Relaxed structures: Pnma SrV2O6(100) on R-3m GeSb2Te4(0001)

2 cells of SrV2O6(100) on 6 of GeSb2Te4(0001), with [010] along [10-10]; the film is strained by +1.9% and +1.2% in the plane and −1.2% along its normal. The learned potential PET-MAD placed the film on the substrate, for up to three pairs of terminations. DFT then relaxed up to 6 Å on each side of the interface, with the rest of the substrate held and the rest of the film rigid, and the same atoms of each slab alone.

The strained slab of Pnma SrV2O6(100) alone (96 O, 16 Sr and 32 V atoms), relaxed in r2SCAN+rVV10:
144
Lattice="0 7.3783 0 -12.7795 0 0 0 0 35.84" pbc="T T F"
O -8.542 3.086 6.933
O -8.542 6.778 6.933
O -10.893 3.09 8.251
O -10.893 6.777 8.251
V -9.206 3.088 8.358
V -9.205 6.777 8.358
O -9.132 1.243 8.947
O -9.129 4.932 8.945
O -0.908 3.087 9.211
O -0.908 6.777 9.211
Sr -11.936 1.245 9.46
Sr -11.937 4.934 9.461
O -8.046 3.087 10.009
O -8.043 6.777 10.009
O -3.354 3.086 10.267
O -3.353 6.776 10.267
V -8.056 1.242 10.54
V -8.054 4.931 10.538
V -1.774 3.087 10.616
V -1.774 6.776 10.617
O -6.451 1.243 11.097
O -1.437 1.242 11.113
O -6.448 4.927 11.092
O -1.437 4.931 11.113
O -11.853 3.1 11.359
O -11.853 6.789 11.358
O -9.008 1.244 11.844
O -9.003 4.935 11.844
Sr -5.188 3.082 11.927
Sr -5.191 6.772 11.921
O -3.755 1.235 12.737
O -1.704 3.086 12.693
O -3.755 4.928 12.737
O -1.7 6.775 12.693
V -2.139 1.241 13.027
V -11.779 3.104 13.021
V -2.139 4.931 13.027
V -11.779 6.793 13.02
O -12.295 1.261 13.332
O -12.296 4.95 13.332
O -10.211 3.095 13.474
O -10.212 6.784 13.474
O -6.772 3.131 14.019
O -6.772 6.821 14.019
Sr -8.592 1.254 14.315
Sr -8.592 4.943 14.315
O -2.041 1.232 14.69
O -2.041 4.921 14.69
O -12.596 3.112 14.889
O -12.596 6.801 14.889
O -4.355 3.002 15.073
O -4.355 6.691 15.073
V -12.299 1.287 15.364
V -12.299 4.976 15.364
V -5.907 3.131 15.477
V -5.907 6.82 15.477
O -10.746 1.156 15.766
O -10.746 4.846 15.766
O -6.206 1.268 15.951
O -6.206 4.957 15.951
O -8.44 3.072 16.148
O -8.44 6.761 16.148
Sr -2.201 3.101 16.523
Sr -2.201 6.79 16.523
O -0.382 1.287 16.822
O -0.382 4.976 16.822
O -3.796 1.212 17.506
O -5.864 3.116 17.493
O -3.796 4.901 17.506
O -5.864 6.805 17.493
V -5.408 1.295 17.814
V -8.706 3.061 17.801
V -5.408 4.984 17.814
V -8.706 6.75 17.801
O -8.248 1.237 18.125
O -10.319 3.148 18.106
O -8.248 4.926 18.125
O -10.319 6.837 18.106
O -0.954 3.068 18.794
O -0.954 6.757 18.794
Sr -11.914 1.253 19.087
Sr -11.914 4.942 19.087
O -5.672 1.28 19.468
O -5.672 4.969 19.468
O -7.907 3.086 19.664
O -7.907 6.775 19.664
O -3.373 3.2 19.842
O -3.373 6.889 19.842
V -8.207 1.22 20.14
V -8.207 4.909 20.14
V -1.822 3.063 20.247
V -1.822 6.752 20.247
O -9.758 1.359 20.544
O -9.758 5.048 20.544
O -1.521 1.241 20.724
O -1.521 4.93 20.724
O -12.058 3.126 20.922
O -12.058 6.816 20.922
Sr -5.525 3.098 21.304
Sr -5.525 6.787 21.304
O -7.343 1.222 21.596
O -7.343 4.911 21.596
O -3.995 1.255 22.218
O -1.91 3.088 22.24
O -3.995 4.944 22.218
O -1.91 6.777 22.24
V -2.378 1.245 22.54
V -2.378 4.934 22.54
V -11.771 3.115 22.567
V -11.771 6.804 22.567
O -10.142 3.122 22.819
O -10.142 6.811 22.819
O -12.183 1.272 22.905
O -12.183 4.961 22.905
Sr -8.684 1.267 23.744
Sr -8.684 4.956 23.744
O -7.102 3.108 23.872
O -7.102 6.797 23.872
O -2.102 1.253 24.166
O -2.102 4.942 24.166
O -12.524 3.116 24.426
O -4.44 3.098 24.376
O -12.524 6.805 24.426
O -4.44 6.787 24.376
V -12.219 1.271 24.947
V -12.219 4.96 24.947
V -5.882 3.096 25.091
V -5.882 6.785 25.091
O -10.642 1.271 25.353
O -10.642 4.96 25.353
O -6.188 1.26 25.575
O -6.188 4.949 25.575
Sr -2.225 3.104 25.96
Sr -2.225 6.793 25.96
O -0.394 1.27 26.3
O -0.394 4.96 26.3
O -5.517 3.105 26.965
O -5.517 6.794 26.965
O -3.447 1.262 27.074
O -3.447 4.951 27.074
V -5.111 1.26 27.375
V -5.111 4.95 27.375
O -5.388 1.262 28.922
O -5.388 4.951 28.922
